Relaxed surfaces of GaOF (P-3)

Miller indices refer to the conventional cell with roughly a = 5.0 Å, c = 8.9 Å. A slab's termination, or an adsorbate's site, needn't be the most stable one. Unless it was free, the lattice is the bulk crystal's, which may come from another functional.

A (0001) slab (12 F, 12 Ga and 12 O atoms), relaxed in r2SCAN+rVV10:
36
Lattice="5.0162 0 0 -2.5081 4.3441 0 0 0 29.3628" pbc="T T F"
F 0.639 1.369 6.973
F -1.642 3.107 6.973
F 1.004 4.213 6.973
Ga 0 2.896 7.811
Ga 0 0 8.216
O -0.759 1.56 9.113
O 1.537 2.907 9.113
O -0.778 4.222 9.113
Ga 2.508 1.448 9.865
Ga 0 2.896 10.585
O 3.285 0.123 11.337
O 0.972 1.437 11.337
O 3.267 2.783 11.337
Ga 0 0 12.226
Ga 2.508 1.448 12.642
F 1.512 0.116 13.465
F 4.16 1.252 13.465
F 1.852 2.976 13.465
F 0.656 1.368 15.897
F -1.651 3.093 15.897
F 0.996 4.228 15.897
Ga 0 2.896 16.721
Ga 0 0 17.137
O -0.759 1.561 18.026
O 1.536 2.907 18.026
O -0.777 4.221 18.026
Ga 2.508 1.448 18.778
Ga 0 2.896 19.497
O 3.286 0.122 20.25
O 0.971 1.437 20.25
O 3.267 2.784 20.25
Ga 0 0 21.147
Ga 2.508 1.448 21.552
F 1.505 0.131 22.39
F 4.15 1.237 22.39
F 1.87 2.976 22.39

A (0001) slab (18 F, 18 Ga and 18 O atoms), relaxed in r2SCAN+rVV10 with the first 18 atoms held:
54
Lattice="5.0162 0 0 -2.5081 4.3441 0 0 0 38.286" pbc="T T F"
F 0.663 1.366 15.893
F -1.656 3.087 15.893
F 0.993 4.235 15.893
Ga 0 2.896 16.717
Ga 0 0 17.138
O -0.757 1.561 18.029
O 1.534 2.908 18.029
O -0.777 4.219 18.029
Ga 2.508 1.448 18.785
Ga 0 2.896 19.501
O 3.286 0.125 20.257
O 0.974 1.436 20.257
O 3.265 2.783 20.257
Ga 0 0 21.148
Ga 2.508 1.448 21.569
F 1.515 0.109 22.393
F 4.164 1.257 22.393
F 1.845 2.978 22.393
F 0.639 1.369 6.973
F -1.642 3.107 6.973
F 1.004 4.213 6.973
Ga 0 2.896 7.811
Ga 0 0 8.216
O -0.759 1.56 9.113
O 1.537 2.907 9.113
O -0.778 4.222 9.113
Ga 2.508 1.448 9.865
Ga 0 2.896 10.585
O 3.285 0.123 11.337
O 0.972 1.437 11.337
O 3.267 2.783 11.337
Ga 0 0 12.226
Ga 2.508 1.448 12.642
F 1.512 0.116 13.465
F 4.16 1.252 13.465
F 1.852 2.976 13.465
F 0.656 1.368 24.821
F -1.651 3.093 24.821
F 0.996 4.228 24.821
Ga 0 2.896 25.644
Ga 0 0 26.06
O -0.759 1.561 26.949
O 1.536 2.907 26.949
O -0.777 4.221 26.949
Ga 2.508 1.448 27.701
Ga 0 2.896 28.421
O 3.286 0.122 29.173
O 0.971 1.437 29.173
O 3.267 2.784 29.173
Ga 0 0 30.07
Ga 2.508 1.448 30.475
F 1.505 0.131 31.313
F 4.15 1.237 31.313
F 1.87 2.976 31.313
